Relaxed structures from a DFT study of these cases:
- the reaction Al(HCOO)2* + F* + HCOOH(g) → Al(HCOO)3* + HF(g) at a top Al atom (originally bonded to 3 F and 3 O) on fluorinated α-Al2O3(0001), with 10.2 F per nm²
- the reaction Al(HCOO)3* → Al vacancy + Al(HCOO)3(g) at a top Al atom (originally bonded to 3 F and 3 O) on fluorinated α-Al2O3(0001), with 10.2 F per nm²
- the reaction Al* + 3 F* → Al vacancy + AlF3(g) at a top Al atom (originally bonded to 3 F and 3 O) on fluorinated α-Al2O3(0001), with 10.2 F per nm²
- the reaction Al* + 3 F* + 3 HCOOH(g) → Al vacancy + Al(HCOO)3(g) + 3 HF(g) at a top Al atom (originally bonded to 3 F and 3 O) on fluorinated α-Al2O3(0001), with 10.2 F per nm²
- a top Al atom (originally bonded to 3 F and 3 O) carrying 2 HCOO (the surface has 2 F fewer) on fluorinated α-Al2O3(0001), with 10.2 F per nm²
- a top Al atom (originally bonded to 3 F and 3 O) carrying 3 HCOO (the surface has 3 F fewer) on fluorinated α-Al2O3(0001), with 10.2 F per nm²

They can include metastable forms and reference structures, such as a clean host or a free molecule. Learned potentials proposed many of the starting structures, and made any amorphous part.

A slab (Al56C3F25H3O76), relaxed in r2SCAN+rVV10 with the first 42 atoms held:
163
Lattice="12.5758 0 0 -6.2879 10.891 0 0 0 30" pbc="T T F"
F 8.126 1.446 6.001
F 3.639 3.002 6.001
F -0.848 4.56 6
F 7.23 6.113 6.001
F 2.74 7.672 6
F -1.755 9.225 6
F 6.331 10.783 6
Al 0.031 0.167 7.603
Al 8.114 1.724 7.604
Al 3.624 3.28 7.603
Al -0.867 4.836 7.604
Al 7.217 6.391 7.604
Al 2.726 7.947 7.604
Al -1.766 9.503 7.603
F 8.436 0.029 8.319
F 3.944 1.584 8.319
F -0.547 3.14 8.318
F 7.538 4.697 8.318
F 3.046 6.253 8.318
F -1.445 7.808 8.318
F 6.639 9.364 8.318
O 11.106 0.622 8.385
O 1.325 1.072 8.357
O 6.614 2.178 8.385
O 9.409 2.628 8.357
O 2.123 3.734 8.385
O 4.918 4.184 8.357
O -2.368 5.29 8.385
O 0.427 5.74 8.357
O 5.716 6.846 8.385
O -4.065 7.295 8.357
O 1.225 8.402 8.385
O 4.02 8.852 8.357
O -3.267 9.957 8.384
O -0.472 10.407 8.357
Al 5.508 1.033 9.221
Al 1.017 2.589 9.221
Al 9.102 4.145 9.221
Al 4.61 5.701 9.221
Al 0.118 7.257 9.221
Al -4.372 8.813 9.221
Al 3.712 10.369 9.221
Al 2.661 0.472 9.541
Al 10.743 2.022 9.545
Al 6.253 3.577 9.55
Al 1.767 5.136 9.54
Al -2.728 6.692 9.539
Al 5.362 8.254 9.541
Al 0.866 9.81 9.542
O 4.285 0.117 10.459
O 6.815 0.526 10.492
O 9.605 0.899 10.476
O -0.207 1.672 10.459
O 2.325 2.088 10.484
O 5.119 2.456 10.479
O 7.877 3.218 10.477
O 10.402 3.633 10.491
O 0.629 4.015 10.47
O 3.392 4.781 10.47
O 5.916 5.198 10.49
O 8.716 5.563 10.469
O -1.098 6.324 10.468
O 1.425 6.746 10.488
O 4.225 7.126 10.466
O 6.985 7.886 10.466
O -3.064 8.299 10.477
O -0.271 8.671 10.457
O 2.491 9.446 10.471
O 5.015 9.865 10.486
O -4.765 10.234 10.458
Al 0.02 0.02 11.296
Al 8.092 1.564 11.324
Al 3.608 3.121 11.309
Al -0.886 4.668 11.293
Al 7.209 6.231 11.292
Al 2.715 7.792 11.281
Al -1.784 9.351 11.265
Al 5.358 1.025 11.848
Al 0.892 2.585 11.815
Al 8.96 4.129 11.828
Al 4.491 5.704 11.815
Al -0.016 7.245 11.804
Al -4.514 8.812 11.82
Al 3.583 10.37 11.824
O 11.147 0.516 12.637
O 1.099 0.956 12.624
O 2.174 3.625 12.636
O 4.696 4.055 12.649
O -2.311 5.169 12.635
O 2.978 6.369 12.648
O 5.765 6.757 12.64
O 8.292 7.147 12.64
O -1.53 7.884 12.639
O 1.27 8.281 12.619
O 6.554 9.485 12.629
O -3.222 9.842 12.594
O -0.7 10.236 12.609
O 8.349 0.135 12.672
O 3.861 1.696 12.681
O 6.648 2.056 12.661
O 9.172 2.482 12.668
O -0.624 3.251 12.652
O 7.45 4.804 12.654
O 0.209 5.596 12.662
O 3.802 8.713 12.656
Al 0.913 9.892 13.545
Al 2.724 0.548 13.646
Al 10.799 2.119 13.564
Al 6.301 3.689 13.594
Al 1.845 5.232 13.55
Al -2.662 6.761 13.567
Al 5.468 8.378 13.594
Al -1.981 9.303 13.824
Al 12.496 0.017 13.893
Al 3.5 3.111 13.916
Al -1.001 4.649 13.891
Al 7.082 6.259 13.882
Al 2.594 7.789 13.859
Al 7.878 1.511 13.959
O 10.461 3.522 14.738
O 3.158 4.661 14.747
O 5.982 5.142 14.739
O 1.49 6.639 14.73
O -2.991 8.137 14.738
F -0.368 8.76 14.736
O 5.068 9.772 14.737
F -4.811 10.48 14.673
O -2.168 10.787 14.739
O 6.811 0.316 14.782
O -0.446 1.53 14.763
O 2.387 1.994 14.77
O 7.653 3.067 14.794
F 0.547 4.11 14.842
F 8.669 5.629 14.753
O -1.299 6.151 14.808
F 4.14 7.265 14.839
O 6.806 7.775 14.781
O 2.257 9.268 14.762
F 9.488 0.993 14.861
O 5.074 2.718 14.906
Al -0.014 7.118 15.427
Al 0.862 2.41 15.5
Al 8.965 3.973 15.511
Al 4.454 5.587 15.454
Al 3.551 10.195 15.486
Al -4.385 8.216 15.833
Al 5.41 0.044 15.959
C 5.437 2.715 16.149
H 5.684 3.656 16.648
O 5.51 1.672 16.804
F 8.278 6.98 16.943
O -4.313 9.62 16.97
F 0.902 2.576 17.133
F 8.93 4.051 17.142
F 4.445 5.659 17.095
O 0.186 7.693 17.081
O 0.231 9.939 17.092
F 3.467 10.291 17.124
O -2.205 10.327 17.23
C -3.433 10.381 17.458
C 0.515 8.834 17.566
H 2.483 0.248 18.158
H 1.105 8.803 18.487

A slab (Al56C3F25H3O76), relaxed in r2SCAN+rVV10 with the first 42 atoms held:
163
Lattice="12.5758 0 0 -6.2879 10.891 0 0 0 30" pbc="T T F"
F 8.126 1.446 6.001
F 3.639 3.002 6.001
F -0.848 4.56 6
F 7.23 6.113 6.001
F 2.74 7.672 6
F -1.755 9.225 6
F 6.331 10.783 6
Al 0.031 0.167 7.603
Al 8.114 1.724 7.604
Al 3.624 3.28 7.603
Al -0.867 4.836 7.604
Al 7.217 6.391 7.604
Al 2.726 7.947 7.604
Al -1.766 9.503 7.603
F 8.436 0.029 8.319
F 3.944 1.584 8.319
F -0.547 3.14 8.318
F 7.538 4.697 8.318
F 3.046 6.253 8.318
F -1.445 7.808 8.318
F 6.639 9.364 8.318
O 11.106 0.622 8.385
O 1.325 1.072 8.357
O 6.614 2.178 8.385
O 9.409 2.628 8.357
O 2.123 3.734 8.385
O 4.918 4.184 8.357
O -2.368 5.29 8.385
O 0.427 5.74 8.357
O 5.716 6.846 8.385
O -4.065 7.295 8.357
O 1.225 8.402 8.385
O 4.02 8.852 8.357
O -3.267 9.957 8.384
O -0.472 10.407 8.357
Al 5.508 1.033 9.221
Al 1.017 2.589 9.221
Al 9.102 4.145 9.221
Al 4.61 5.701 9.221
Al 0.118 7.257 9.221
Al -4.372 8.813 9.221
Al 3.712 10.369 9.221
Al 2.662 0.466 9.538
Al 10.754 2.027 9.542
Al 6.262 3.587 9.54
Al 1.761 5.143 9.537
Al 5.361 8.25 9.542
Al 0.866 9.805 9.541
Al -2.732 6.688 9.554
O 3.382 4.789 10.443
O 4.291 0.113 10.453
O 6.816 0.542 10.502
O 9.619 0.912 10.481
O -0.195 1.66 10.467
O 2.322 2.08 10.478
O 5.133 2.462 10.477
O 7.885 3.217 10.482
O 10.404 3.63 10.501
O 0.63 4.011 10.465
O 5.923 5.197 10.488
O 8.711 5.559 10.487
O -1.101 6.321 10.474
O 1.419 6.75 10.483
O 4.22 7.13 10.469
O 6.978 7.888 10.468
O -3.066 8.302 10.476
O -0.272 8.675 10.459
O 2.488 9.457 10.457
O 5.021 9.865 10.478
O -4.76 10.23 10.465
Al 8.113 1.574 11.306
Al 3.595 3.133 11.259
Al -0.877 4.667 11.305
Al 7.196 6.245 11.332
Al 2.694 7.801 11.3
Al -1.784 9.34 11.273
Al -6.263 10.888 11.297
Al 5.385 1.028 11.825
Al 0.896 2.573 11.816
Al 8.976 4.151 11.849
Al 4.462 5.745 11.804
Al -0.023 7.245 11.824
Al -4.512 8.792 11.826
Al 3.599 10.355 11.809
O 8.369 0.141 12.642
O 11.181 0.501 12.612
O 3.867 1.696 12.615
O -0.608 3.237 12.645
O 2.17 3.621 12.624
O 4.639 4.074 12.57
O 2.955 6.368 12.635
O 8.287 7.15 12.632
O 1.28 8.282 12.62
O 3.8 8.724 12.615
O -3.218 9.846 12.611
O -0.689 10.257 12.604
O 1.124 0.914 12.651
O 6.704 2.099 12.697
O 9.167 2.519 12.734
O 7.456 4.758 12.692
O -2.3 5.159 12.665
O 0.218 5.597 12.673
O 5.782 6.686 12.662
O -1.542 7.891 12.65
O 6.56 9.448 12.666
Al 6.163 3.711 13.414
Al 10.848 2.073 13.54
Al 0.93 9.888 13.545
Al 2.774 0.556 13.576
Al 1.871 5.244 13.59
Al -2.713 6.756 13.646
Al 5.406 8.299 13.65
Al -1.915 9.336 13.839
Al 8.018 1.466 13.929
Al 3.487 3.095 13.857
Al -0.987 4.686 13.9
Al 2.641 7.794 13.9
Al 6.207 10.856 13.887
Al 7.096 6.168 13.981
F 5.118 2.611 14.615
O 6.833 0.39 14.716
O 2.41 1.96 14.721
F 8.676 5.812 14.749
F 4.181 7.345 14.68
F -0.303 8.791 14.659
O 2.269 9.318 14.743
O 5.084 9.77 14.749
O -2.169 10.838 14.735
O -0.36 1.487 14.77
O -1.937 3.485 14.792
F 0.612 4.129 14.799
O 3.203 4.612 14.751
O 6.026 4.926 14.792
O -1.275 6.19 14.818
O 1.51 6.655 14.772
O 6.784 7.723 14.791
O -2.975 8.222 14.752
F -4.81 10.323 14.827
O 9.6 1.12 14.885
O 7.898 2.879 15.389
Al -0.002 7.183 15.418
Al 0.915 2.436 15.453
Al -4.493 8.628 15.512
Al 3.564 10.268 15.461
Al 5.4 0.61 15.795
Al 4.546 5.054 15.815
Al 9.71 2.61 15.896
C 7.217 2.812 16.536
O 4.155 1.403 16.945
O 6.538 1.864 16.87
O 4.416 3.626 16.947
F 4.606 6.256 16.942
O -0.563 10.067 16.946
F 0.921 2.72 17.075
O -0.075 7.871 17.055
F -4.42 8.861 17.135
F 3.454 10.453 17.101
H 7.355 3.674 17.193
C 3.906 2.555 17.371
F 9.691 2.74 17.525
C -0.244 9.037 17.555
H 3.184 2.627 18.19
H -0.092 9.095 18.637

A slab (Al56C3F25H3O76), relaxed in r2SCAN+rVV10 with the first 42 atoms held:
163
Lattice="12.5758 0 0 -6.2879 10.891 0 0 0 30" pbc="T T F"
F 8.126 1.446 6.001
F 3.639 3.002 6.001
F -0.848 4.56 6
F 7.23 6.113 6.001
F 2.74 7.672 6
F -1.755 9.225 6
F 6.331 10.783 6
Al 0.031 0.167 7.603
Al 8.114 1.724 7.604
Al 3.624 3.28 7.603
Al -0.867 4.836 7.604
Al 7.217 6.391 7.604
Al 2.726 7.947 7.604
Al -1.766 9.503 7.603
F 8.436 0.029 8.319
F 3.944 1.584 8.319
F -0.547 3.14 8.318
F 7.538 4.697 8.318
F 3.046 6.253 8.318
F -1.445 7.808 8.318
F 6.639 9.364 8.318
O 11.106 0.622 8.385
O 1.325 1.072 8.357
O 6.614 2.178 8.385
O 9.409 2.628 8.357
O 2.123 3.734 8.385
O 4.918 4.184 8.357
O -2.368 5.29 8.385
O 0.427 5.74 8.357
O 5.716 6.846 8.385
O -4.065 7.295 8.357
O 1.225 8.402 8.385
O 4.02 8.852 8.357
O -3.267 9.957 8.384
O -0.472 10.407 8.357
Al 5.508 1.033 9.221
Al 1.017 2.589 9.221
Al 9.102 4.145 9.221
Al 4.61 5.701 9.221
Al 0.118 7.257 9.221
Al -4.372 8.813 9.221
Al 3.712 10.369 9.221
Al 2.665 0.472 9.542
Al 10.747 2.027 9.542
Al 6.254 3.581 9.548
Al 1.76 5.133 9.548
Al -2.727 6.692 9.542
Al 5.36 8.25 9.538
Al 0.866 9.807 9.538
O 4.285 0.117 10.467
O 6.814 0.529 10.484
O 9.613 0.898 10.463
O -0.202 1.665 10.473
O 2.323 2.08 10.495
O 5.114 2.458 10.477
O 7.879 3.219 10.468
O 10.406 3.631 10.492
O 0.622 4.007 10.479
O 3.392 4.774 10.478
O 5.913 5.198 10.49
O 8.716 5.567 10.462
O -1.102 6.326 10.469
O 1.423 6.74 10.483
O 4.22 7.123 10.464
O 6.981 7.9 10.453
O -3.063 8.316 10.478
O -0.269 8.673 10.459
O 2.494 9.442 10.462
O 5.017 9.862 10.488
O -4.759 10.241 10.467
Al 0.019 0.013 11.295
Al 8.103 1.564 11.293
Al 3.603 3.12 11.309
Al -0.893 4.671 11.318
Al 7.21 6.247 11.29
Al 2.707 7.784 11.278
Al -1.775 9.345 11.282
Al 5.367 1.034 11.835
Al 0.879 2.577 11.834
Al 8.964 4.136 11.83
Al 4.491 5.696 11.821
Al -0.034 7.239 11.812
Al -4.495 8.831 11.81
Al 3.585 10.364 11.809
O 8.353 0.131 12.626
O 11.152 0.509 12.63
O 6.639 2.075 12.645
O 2.168 3.622 12.633
O 7.455 4.821 12.622
O -2.316 5.162 12.633
O 5.765 6.748 12.63
O 8.283 7.191 12.605
O -1.542 7.901 12.643
O 1.279 8.27 12.603
O 3.802 8.706 12.645
O 6.567 9.485 12.642
O -3.217 9.871 12.642
O -0.696 10.25 12.607
O 1.108 0.931 12.67
O 3.88 1.705 12.699
O 9.17 2.474 12.652
O -0.639 3.236 12.685
O 4.703 4.042 12.68
O 0.196 5.595 12.661
O 2.969 6.359 12.65
Al 0.935 9.881 13.513
Al 10.779 2.102 13.589
Al 6.363 3.717 13.584
Al 1.808 5.235 13.552
Al -2.706 6.775 13.603
Al 5.445 8.354 13.556
Al 2.782 0.569 13.653
Al 12.479 0.008 13.879
Al 7.902 1.538 13.894
Al 3.483 3.133 13.91
Al -1.09 4.631 13.937
Al 7.113 6.249 13.89
Al 2.591 7.77 13.863
Al -1.911 9.354 13.862
F 8.667 5.819 14.646
O 6.859 0.325 14.694
O 2.329 1.985 14.745
O 3.121 4.673 14.743
O 5.98 5.123 14.72
O -2.983 8.22 14.744
F -0.306 8.754 14.675
O 2.269 9.266 14.741
O 5.08 9.749 14.725
F 9.52 0.956 14.772
O -0.453 1.49 14.79
O 7.636 3.065 14.76
O 10.414 3.469 14.802
F 0.508 4.117 14.838
O -1.322 6.169 14.786
O 1.475 6.647 14.75
F 4.139 7.243 14.831
O 6.77 7.771 14.756
F -4.821 10.348 14.824
O -2.13 10.828 14.82
O 4.835 2.677 15.187
Al 4.462 5.551 15.446
Al -0.044 7.128 15.408
Al 0.823 2.43 15.5
Al -4.493 8.642 15.507
Al 3.564 10.176 15.459
Al 8.953 3.592 15.835
Al 5.58 0.425 15.925
C 4.294 2.539 16.367
H 3.685 3.34 16.791
F 8.868 4.849 16.908
O 4.475 1.501 17.005
O -0.75 9.829 17.024
O 6.933 1.215 17.071
O 8.924 2.245 17.06
F 0.91 2.697 17.116
F 4.399 5.629 17.086
O -0.207 7.657 17.087
F -4.453 8.909 17.124
F 3.473 10.312 17.095
C 8.057 1.464 17.551
C -0.623 8.746 17.608
H 8.341 0.981 18.491
H -0.881 8.686 18.669

A slab (Al56C3F25H3O76), relaxed in r2SCAN+rVV10 with the first 42 atoms held:
163
Lattice="12.5758 0 0 -6.2879 10.891 0 0 0 30" pbc="T T F"
F 8.126 1.446 6.001
F 3.639 3.002 6.001
F -0.848 4.56 6
F 7.23 6.113 6.001
F 2.74 7.672 6
F -1.755 9.225 6
F 6.331 10.783 6
Al 0.031 0.167 7.603
Al 8.114 1.724 7.604
Al 3.624 3.28 7.603
Al -0.867 4.836 7.604
Al 7.217 6.391 7.604
Al 2.726 7.947 7.604
Al -1.766 9.503 7.603
F 8.436 0.029 8.319
F 3.944 1.584 8.319
F -0.547 3.14 8.318
F 7.538 4.697 8.318
F 3.046 6.253 8.318
F -1.445 7.808 8.318
F 6.639 9.364 8.318
O 11.106 0.622 8.385
O 1.325 1.072 8.357
O 6.614 2.178 8.385
O 9.409 2.628 8.357
O 2.123 3.734 8.385
O 4.918 4.184 8.357
O -2.368 5.29 8.385
O 0.427 5.74 8.357
O 5.716 6.846 8.385
O -4.065 7.295 8.357
O 1.225 8.402 8.385
O 4.02 8.852 8.357
O -3.267 9.957 8.384
O -0.472 10.407 8.357
Al 5.508 1.033 9.221
Al 1.017 2.589 9.221
Al 9.102 4.145 9.221
Al 4.61 5.701 9.221
Al 0.118 7.257 9.221
Al -4.372 8.813 9.221
Al 3.712 10.369 9.221
Al 2.66 0.471 9.548
Al 10.747 2.023 9.544
Al 6.253 3.578 9.545
Al 1.763 5.133 9.542
Al -2.728 6.692 9.54
Al 5.359 8.253 9.541
Al 0.87 9.812 9.537
O 4.284 0.115 10.466
O 6.814 0.531 10.483
O 9.615 0.9 10.462
O -0.198 1.663 10.475
O 2.322 2.079 10.495
O 5.115 2.456 10.475
O 7.874 3.229 10.46
O 10.407 3.638 10.477
O 0.628 4.009 10.471
O 3.388 4.775 10.471
O 5.912 5.195 10.49
O 8.709 5.571 10.469
O -1.1 6.326 10.467
O 1.423 6.744 10.483
O 4.221 7.121 10.463
O 6.985 7.893 10.47
O -3.066 8.308 10.489
O -0.268 8.673 10.454
O 2.494 9.444 10.459
O 5.022 9.86 10.491
O -4.763 10.235 10.478
Al 0.015 0.014 11.322
Al 8.104 1.574 11.301
Al 3.605 3.117 11.302
Al -0.887 4.66 11.288
Al 7.196 6.237 11.293
Al 2.713 7.793 11.274
Al -1.771 9.353 11.269
Al 5.379 1.033 11.845
Al 0.878 2.564 11.84
Al 8.952 4.143 11.817
Al 4.48 5.697 11.816
Al -0.016 7.243 11.797
Al -4.508 8.822 11.824
Al 3.591 10.371 11.823
O 8.359 0.144 12.61
O 11.167 0.509 12.629
O 6.656 2.072 12.646
O 9.17 2.513 12.619
O 2.163 3.616 12.639
O -2.326 5.181 12.624
O 2.955 6.358 12.642
O 5.763 6.747 12.626
O 8.289 7.155 12.648
O -1.523 7.904 12.636
O 1.272 8.278 12.604
O 3.798 8.705 12.639
O -3.224 9.858 12.647
O -0.694 10.243 12.612
O 1.115 0.925 12.69
O 3.875 1.694 12.687
O -0.641 3.238 12.663
O 4.688 4.049 12.656
O 7.449 4.808 12.665
O 0.202 5.595 12.653
O 6.562 9.476 12.676
Al -2.662 6.782 13.547
Al 0.976 9.904 13.514
Al 10.752 2.099 13.62
Al 6.302 3.671 13.614
Al 1.822 5.228 13.561
Al 5.421 8.362 13.587
Al 2.785 0.565 13.661
Al -1.919 9.334 13.842
Al 12.429 0.009 13.926
Al 7.951 1.538 13.913
Al 3.482 3.129 13.899
Al -1.02 4.653 13.871
Al 7.071 6.236 13.879
Al 2.574 7.777 13.853
O 6.856 0.342 14.685
F 9.542 1.14 14.668
O 10.456 3.558 14.75
O 5.966 5.125 14.744
F 4.157 7.218 14.746
O -2.996 8.169 14.72
F -0.321 8.772 14.737
O 2.267 9.262 14.742
O -0.427 1.528 14.791
O 2.383 1.978 14.778
O 7.64 3.068 14.787
F 0.547 4.129 14.811
O 3.139 4.665 14.752
F 8.631 5.673 14.829
O -1.323 6.171 14.759
O 1.47 6.642 14.755
O 6.773 7.747 14.768
O 5.045 9.75 14.781
O -2.131 10.773 14.84
O 4.995 2.685 14.932
F -4.829 10.338 14.862
Al -0.046 7.117 15.426
Al 0.863 2.44 15.505
Al 8.944 3.976 15.496
Al 4.445 5.585 15.467
Al -4.493 8.639 15.494
Al 3.586 9.745 15.824
Al 5.646 0.061 15.949
C 4.894 2.618 16.216
O 5.173 1.591 16.843
H 4.543 3.482 16.793
F 3.789 8.511 16.927
O 9.385 0.166 16.979
F 0.895 2.733 17.118
F 8.894 4.151 17.129
F 4.443 5.555 17.109
O -0.382 7.579 17.095
F -4.387 8.779 17.126
O -1.3 9.629 17.09
O 0.883 10.802 17.176
C 8.253 0.471 17.452
C -1.1 8.515 17.593
H 8.255 1.301 18.171
H -1.577 8.289 18.551

A slab (Al56C3F25H3O76), relaxed in r2SCAN+rVV10 with the first 42 atoms held:
163
Lattice="12.5758 0 0 -6.2879 10.891 0 0 0 30" pbc="T T F"
F 8.126 1.446 6.001
F 3.639 3.002 6.001
F -0.848 4.56 6
F 7.23 6.113 6.001
F 2.74 7.672 6
F -1.755 9.225 6
F 6.331 10.783 6
Al 0.031 0.167 7.603
Al 8.114 1.724 7.604
Al 3.624 3.28 7.603
Al -0.867 4.836 7.604
Al 7.217 6.391 7.604
Al 2.726 7.947 7.604
Al -1.766 9.503 7.603
F 8.436 0.029 8.319
F 3.944 1.584 8.319
F -0.547 3.14 8.318
F 7.538 4.697 8.318
F 3.046 6.253 8.318
F -1.445 7.808 8.318
F 6.639 9.364 8.318
O 11.106 0.622 8.385
O 1.325 1.072 8.357
O 6.614 2.178 8.385
O 9.409 2.628 8.357
O 2.123 3.734 8.385
O 4.918 4.184 8.357
O -2.368 5.29 8.385
O 0.427 5.74 8.357
O 5.716 6.846 8.385
O -4.065 7.295 8.357
O 1.225 8.402 8.385
O 4.02 8.852 8.357
O -3.267 9.957 8.384
O -0.472 10.407 8.357
Al 5.508 1.033 9.221
Al 1.017 2.589 9.221
Al 9.102 4.145 9.221
Al 4.61 5.701 9.221
Al 0.118 7.257 9.221
Al -4.372 8.813 9.221
Al 3.712 10.369 9.221
Al 2.67 0.476 9.544
Al 10.751 2.031 9.537
Al 6.25 3.582 9.547
Al 1.766 5.132 9.55
Al -2.728 6.694 9.538
Al 5.357 8.248 9.538
Al 0.868 9.806 9.537
O 4.302 0.106 10.47
O 6.818 0.519 10.492
O 9.618 0.906 10.47
O -0.206 1.675 10.465
O 2.326 2.083 10.488
O 5.128 2.451 10.478
O 7.881 3.227 10.464
O 10.409 3.647 10.49
O 0.624 4.011 10.484
O 3.386 4.774 10.467
O 5.917 5.196 10.476
O 8.713 5.572 10.475
O -1.112 6.335 10.47
O 1.419 6.748 10.482
O 4.218 7.122 10.461
O 6.985 7.893 10.462
O -3.065 8.304 10.483
O -0.269 8.683 10.47
O 2.497 9.443 10.462
O 5.022 9.863 10.483
O -4.753 10.239 10.469
Al 0.028 0.022 11.286
Al 8.091 1.571 11.291
Al 3.61 3.116 11.33
Al -0.889 4.685 11.311
Al 7.184 6.234 11.291
Al 2.711 7.776 11.286
Al -1.782 9.347 11.281
Al 0.896 2.605 11.839
Al 8.943 4.176 11.815
Al 4.461 5.687 11.824
Al -0.007 7.24 11.811
Al -4.497 8.808 11.812
Al 3.599 10.35 11.795
Al 5.392 1.046 11.853
O 8.401 0.15 12.636
O 11.198 0.495 12.606
O 1.082 0.959 12.644
O 9.199 2.53 12.622
O 4.702 4.055 12.627
O 0.187 5.6 12.63
O 5.755 6.745 12.613
O 8.297 7.158 12.634
O 1.279 8.292 12.605
O 3.802 8.701 12.63
O 6.567 9.476 12.638
O -3.187 9.846 12.61
O 3.875 1.666 12.65
O 6.713 2.047 12.659
O -0.65 3.23 12.694
O 2.186 3.599 12.663
O 7.439 4.808 12.662
O -2.331 5.145 12.692
O 2.952 6.35 12.657
O -1.507 7.915 12.653
O -0.662 10.278 12.704
Al 10.762 2.059 13.435
Al 0.987 9.893 13.508
Al 2.689 0.539 13.552
Al 6.282 3.659 13.647
Al 1.804 5.189 13.649
Al -2.664 6.8 13.59
Al 5.415 8.353 13.564
Al 8.088 1.613 13.904
Al 3.541 3.097 13.949
Al -0.972 4.665 13.936
Al 7.064 6.263 13.867
Al 2.592 7.764 13.869
Al -1.864 9.321 13.871
Al 6.211 10.857 13.899
F 7.026 0.402 14.691
F 5.109 2.736 14.726
F 0.558 4.286 14.748
O 1.476 6.68 14.737
O 6.771 7.797 14.715
O -3.013 8.242 14.72
O 2.277 9.294 14.72
O 5.017 9.749 14.73
F -2.225 10.789 14.728
O 9.716 1.12 14.76
O 2.531 1.898 14.769
O 7.697 3.105 14.788
O 3.191 4.647 14.774
O 6.003 5.146 14.766
F 8.653 5.734 14.754
O -1.338 6.201 14.777
F 4.151 7.243 14.806
F -0.343 8.816 14.849
O -0.368 1.536 14.913
O -4.828 10.54 14.863
O 10.473 3.501 14.954
Al -4.538 8.806 15.416
Al 3.492 10.327 15.441
Al 4.478 5.547 15.508
Al -0.028 7.104 15.498
Al 8.864 4.116 15.567
Al 1.245 1.434 15.799
Al 10.85 2.011 16.099
O 1.356 2.896 16.935
O 2.381 10.786 16.9
O 11.15 0.266 16.962
O 9.294 2.044 17.134
F 8.82 4.693 17.1
F 4.432 5.838 17.124
F -0.003 7.223 17.136
F -4.601 8.771 17.07
O 0.764 0.437 17.29
O -0.833 3.017 17.334
C 8.541 1.05 17.373
C 0.36 3.4 17.499
C 5.962 10.754 17.47
H 7.706 1.225 18.056
H 5.941 9.862 18.101
H 0.525 4.235 18.187
